Relaxed surfaces of MgFeCrO4 (Imma)

Miller indices refer to the conventional cell with roughly a = 6.0 Å, b = 6.0 Å, c = 8.5 Å. A slab's termination, or an adsorbate's site, needn't be the most stable one. Unless it was free, the lattice is the bulk crystal's, which may come from another functional.

A (001) slab (12 Cr, 12 Fe, 12 Mg and 48 O atoms, net moment 24 μB), relaxed in r2SCAN+U with the first 30 atoms held:
84
Lattice="5.9558 0 0 0 11.8878 0 0 0 26.8994" pbc="T T F"
Mg 1.489 2.972 11.353
Mg 1.489 8.916 11.353
O 3.092 0 12.285
O 5.842 0 12.285
O 3.092 5.944 12.285
O 5.842 5.944 12.285
Fe 4.467 1.486 12.387
Fe 4.467 4.458 12.387
Fe 4.467 7.43 12.387
Fe 4.467 10.402 12.387
O 3.092 2.972 12.489
O 5.842 2.972 12.489
O 3.092 8.916 12.489
O 5.842 8.916 12.489
Mg 1.489 0 13.421
Mg 1.489 5.944 13.421
O 4.467 1.63 14.419
O 4.467 4.314 14.419
O 4.467 7.574 14.419
O 4.467 10.257 14.419
O 1.489 1.63 14.547
Cr 0 2.972 14.483
Cr 2.978 2.972 14.483
O 1.489 4.314 14.547
O 1.489 7.574 14.547
Cr 0 8.916 14.483
Cr 2.978 8.916 14.483
O 1.489 10.257 14.547
Mg 4.467 0 15.546
Mg 4.467 5.944 15.546
O 0.209 2.972 8.119
O 2.77 2.972 8.118
O 0.05 8.916 8.059
O 2.928 8.916 8.058
Fe 1.489 1.531 8.296
Fe 1.489 4.413 8.296
O 0.123 6.072 8.29
O 2.856 6.072 8.291
Mg 4.467 7.444 8.316
Mg 4.467 10.388 8.316
O 0.123 11.76 8.29
O 2.856 11.76 8.291
Fe 1.489 7.512 8.356
Fe 1.489 10.319 8.357
Mg 4.467 2.972 9.08
O 1.49 1.342 10.245
O 1.489 4.602 10.245
Cr 2.984 0.026 10.303
Cr 5.95 0.026 10.303
O 4.467 1.371 10.339
O 4.467 4.573 10.339
Cr 2.984 5.918 10.303
Cr 5.95 5.917 10.302
O 4.468 7.21 10.329
O 1.489 7.274 10.293
O 1.489 10.558 10.293
O 4.468 10.622 10.329
O 2.764 8.916 16.415
O 0.122 2.972 16.519
O 2.913 2.972 16.496
O 0.133 0 16.632
O 0.134 5.944 16.632
Fe 1.454 7.416 16.558
O 0.047 8.916 16.58
Fe 1.454 10.416 16.558
Fe 1.524 1.537 16.654
Fe 1.524 4.407 16.654
O 2.889 6.024 16.672
O 2.889 11.808 16.672
Mg 4.206 8.916 17.589
Mg 4.48 2.972 17.796
Cr 0.027 5.95 18.541
Cr 0.027 11.882 18.541
O 1.587 1.166 18.575
O 1.588 4.777 18.575
Cr 3.08 6.023 18.574
O 1.504 7.357 18.622
O 1.504 10.475 18.622
Cr 3.08 11.809 18.574
O 4.499 1.188 18.681
O 4.5 4.756 18.682
O 4.666 7.406 18.765
O 4.666 10.426 18.765
Mg 0.353 8.916 18.937

A (110) slab (12 Cr, 12 Fe, 12 Mg and 48 O atoms, net moment 24 μB), relaxed in r2SCAN+U:
84
Lattice="8.3862 0 0 0 8.4144 0 0 0 26.9415" pbc="T T F"
Mg 5.985 5.994 8.016
O 1.885 4.357 8.135
O 6.123 8.288 8.11
O 4.352 1.893 8.19
O 8.261 6.141 8.157
Fe 6.26 1.907 8.331
O 6.368 4.078 8.264
Fe 1.928 6.247 8.34
O 4.08 6.389 8.306
O 2.224 8.194 8.309
Cr 4.165 8.406 8.338
O 8.189 2.229 8.389
Cr 8.374 4.175 8.351
Mg 3.113 3.145 9.075
Mg 7.497 7.541 9.298
Fe 2.101 0.052 10.249
O 6.169 6.208 10.219
Cr 0.005 2.112 10.34
O 6.387 2.12 10.3
Fe 6.22 4.132 10.293
O 8.277 4.098 10.266
Cr 4.137 6.265 10.308
O 2.155 6.38 10.296
O 4.127 8.262 10.251
O 2.009 2.062 10.378
O 4.213 4.275 10.403
O 0.119 0.15 10.494
Mg 5.227 1.015 11.409
Mg 1.049 5.224 11.41
O 2.013 0.089 12.347
O 6.181 4.284 12.309
O 4.268 6.189 12.3
O 0.083 2.007 12.362
Fe 2.1 2.097 12.406
Cr 4.179 4.189 12.411
Fe 6.294 6.303 12.371
Cr 0.025 0.001 12.451
O 4.127 2.2 12.513
O 2.196 4.124 12.546
O 8.319 6.402 12.522
O 6.409 8.298 12.48
Mg 7.31 3.153 13.481
Mg 3.116 7.327 13.461
O 4.125 4.078 14.42
O 6.389 6.356 14.395
O 8.32 8.28 14.429
Cr 4.218 2.065 14.49
O 2.216 2.182 14.461
Cr 8.372 6.291 14.531
Fe 6.293 8.383 14.535
O 4.276 0.059 14.579
O 6.206 1.977 14.594
Fe 2.101 4.177 14.57
O 0.075 4.291 14.642
O 1.988 6.196 14.632
Mg 1.034 1.051 15.532
Mg 5.242 5.256 15.532
O 4.312 1.915 16.447
O 0.02 6.205 16.538
O 6.202 0.003 16.563
O 6.348 4.1 16.646
Cr 8.33 4.215 16.633
Fe 2.027 6.348 16.649
O 2.194 8.36 16.642
Cr 4.198 8.368 16.601
Fe 6.294 2.014 16.693
O 8.32 2.218 16.69
O 1.976 4.272 16.723
O 4.084 6.382 16.676
Mg 3.304 2.939 17.644
Mg 7.306 7.336 17.867
Fe 2.067 0.159 18.611
Cr 8.359 2.074 18.604
O 6.417 2.286 18.632
O 8.273 4.091 18.635
Fe 6.121 4.233 18.602
Cr 4.181 6.306 18.591
O 3.996 8.252 18.552
O 2.175 6.402 18.678
O 0.159 0.173 18.752
O 1.93 2.192 18.831
O 4.068 4.34 18.785
O 6.078 6.123 18.806
Mg 1.792 4.486 18.925

A (001) slab (6 Cr, 6 Fe, 6 Mg and 24 O atoms, net moment 12 μB), relaxed in r2SCAN+U with the first 14 atoms held:
42
Lattice="5.9439 0 0 0 5.9558 0 0 0 25.9004" pbc="T T F"
Mg 2.972 1.489 11.353
O 0 3.092 12.285
O 0 5.842 12.285
Fe 1.486 4.467 12.387
Fe 4.458 4.467 12.387
O 2.972 3.092 12.489
O 2.972 5.842 12.489
Mg 0 1.489 13.421
O 1.63 4.467 14.419
O 4.314 4.467 14.419
Cr 2.972 0 14.483
O 1.63 1.489 14.547
O 4.314 1.489 14.547
Cr 2.972 2.978 14.483
O 2.752 2.855 8.049
Mg 0.97 4.52 7.973
O 2.566 5.912 7.982
Fe 4.246 1.478 8.182
O 5.774 0.13 8.268
Fe 1.411 1.479 8.323
O 5.898 2.873 8.265
Mg 3.213 4.442 9.139
O 1.34 4.47 10.182
Cr 5.903 0.025 10.301
O 1.309 1.479 10.273
O 4.589 1.502 10.274
Cr 5.924 2.959 10.29
O 4.634 4.467 10.385
Mg 5.941 4.466 15.521
O 2.972 0.088 16.472
O 2.972 2.89 16.472
O 0.001 0.117 16.623
Fe 1.534 1.489 16.627
Fe 4.411 1.489 16.627
O 0.001 2.86 16.623
Mg 2.972 4.467 17.736
Cr 0 3.008 18.504
Cr 0 5.926 18.504
O 1.233 1.489 18.559
O 4.711 1.488 18.559
O 1.233 4.467 18.636
O 4.712 4.466 18.635

A (211) slab (10 Cr, 10 Fe, 10 Mg and 40 O atoms, net moment 20 μB), relaxed in r2SCAN+U with the first 24 atoms held:
70
Lattice="5.9399 0 0 -2.9342 9.8586 0 0 0 26.97" pbc="T T F"
Mg -1.451 6.728 11.18
Cr 0.012 3.602 11.492
Fe 2.982 3.602 11.492
Fe 1.515 8.531 11.492
Mg 1.475 0.475 11.805
O 4.489 2.321 11.983
O 1.477 2.41 12.144
O 0.154 7.209 12.205
O 2.877 7.207 12.23
Cr 1.505 5.845 12.76
O 0.132 4.483 13.29
O 2.856 4.481 13.314
O 1.533 9.28 13.376
O -1.479 9.369 13.536
Mg 4.469 1.357 13.715
Fe 1.495 3.159 14.027
Fe 0.028 8.088 14.027
Cr 2.998 8.088 14.027
Mg 4.461 4.962 14.34
O 1.535 6.808 14.518
O 0.134 1.837 14.74
O -1.477 6.897 14.679
O 2.858 1.835 14.765
Cr 1.485 0.473 15.294
O -0.159 7.929 7.296
Cr -1.107 6.593 7.913
O 3.295 5.405 8.231
O 0.015 5.204 8.318
O 1.47 0.263 8.403
O 4.43 0.357 8.528
Mg 1.496 2.089 8.852
Cr 0.034 8.974 8.875
Fe 4.486 4.159 9.028
Fe 3.011 9.11 9.02
Mg 1.649 5.852 9.201
O -1.463 7.662 9.443
O 3.127 2.765 9.623
O 1.552 7.786 9.603
O -0.128 2.718 9.689
Cr 4.438 1.342 10.204
O 5.801 0.02 10.839
O 0.148 9.853 10.779
O 4.497 4.8 10.895
O 1.492 4.887 11.001
O 3.144 8.966 15.816
O 1.488 3.904 15.923
O -0.086 8.978 15.89
O 4.44 3.974 16.09
Mg 1.508 5.831 16.198
Cr 2.942 2.731 16.534
Fe -0.027 2.675 16.598
Fe -1.451 7.668 16.557
Mg 1.586 9.401 16.878
O 1.511 1.423 17.069
O 3.112 6.334 17.206
O 4.327 1.468 17.299
O -0.096 6.288 17.283
Cr 4.426 4.986 17.844
O 2.992 3.714 18.297
O -1.465 8.409 18.489
Mg 2.176 0.345 18.595
O -0.236 3.517 18.583
O 1.427 8.442 18.574
Cr 0.029 7.139 19.004
Fe 2.878 7.156 18.999
Fe 4.19 2.362 19.052
Mg 1.408 4.224 19.28
O -1.503 6.023 19.494
O 1.457 6.072 19.726
O 2.976 1.437 19.944

A (103) slab (10 Cr, 10 Fe, 10 Mg and 40 O atoms, net moment 20 μB), relaxed in r2SCAN+U with the first 24 atoms held:
70
Lattice="5.9558 0 0 -2.9779 9.8527 0 0 0 26.9681" pbc="T T F"
Fe 1.489 8.521 11.679
O 3.092 0.056 12.219
O 5.842 0.056 12.219
O 1.489 5.097 12.315
O -1.489 5.042 12.431
Mg 1.489 3.142 12.641
Fe 4.467 1.357 12.944
Cr 0 6.284 12.944
Cr 2.978 6.284 12.944
Mg -1.489 9.425 13.247
O 1.489 7.525 13.457
O -1.489 7.47 13.573
O -0.114 2.659 13.669
O 3.092 2.659 13.669
Fe 4.467 4.047 14.209
O -0.114 5.435 14.749
O 3.092 5.435 14.749
O 4.467 0.623 14.845
O 1.489 0.568 14.96
Mg 1.489 8.521 15.171
Cr 0 1.81 15.474
Cr 2.978 1.81 15.474
Fe -1.489 6.736 15.474
Mg 1.489 4.951 15.777
O 3.005 9.362 7.052
O 4.455 4.236 7.342
O 1.47 4.208 7.45
Mg 4.41 2.38 7.754
Fe 1.251 0.435 7.941
Cr -0.062 5.334 8.003
Cr 3.01 5.316 7.996
Mg 1.974 8.419 8.318
O -1.522 6.571 8.412
O 2.784 1.616 8.462
O 1.483 6.574 8.502
O 0.041 1.83 8.669
Fe 1.48 3.148 9.065
O 0.112 4.536 9.738
O 2.868 4.49 9.724
O -1.537 9.521 9.782
O 1.483 9.499 9.882
Mg -1.441 7.557 10.097
Cr -0.017 0.911 10.438
Cr 2.948 0.865 10.389
Fe 1.5 5.837 10.438
Mg 4.469 4.033 10.767
O 1.495 2.125 10.903
O 4.43 2.072 11.01
O 0.136 7.129 11.141
O 2.871 7.139 11.112
O 1.486 3.003 16.039
O 4.486 3.057 15.984
O -0.12 8.049 16.141
O 3.095 8.038 16.173
Fe -1.545 9.409 16.815
O 0.109 1.02 17.325
O 2.829 0.963 17.28
O -1.461 6.002 17.356
O 1.458 5.945 17.463
Mg 4.605 4.057 17.787
Fe 1.51 2.388 17.912
Cr 0.02 7.278 17.889
Mg 4.442 0.344 18.117
Cr 2.971 7.181 18.101
O 1.477 8.347 18.483
O -1.461 8.379 18.451
O 2.969 3.42 18.609
O 0.309 3.632 18.75
Fe 1.794 4.847 19.084
O 2.83 6.205 19.674
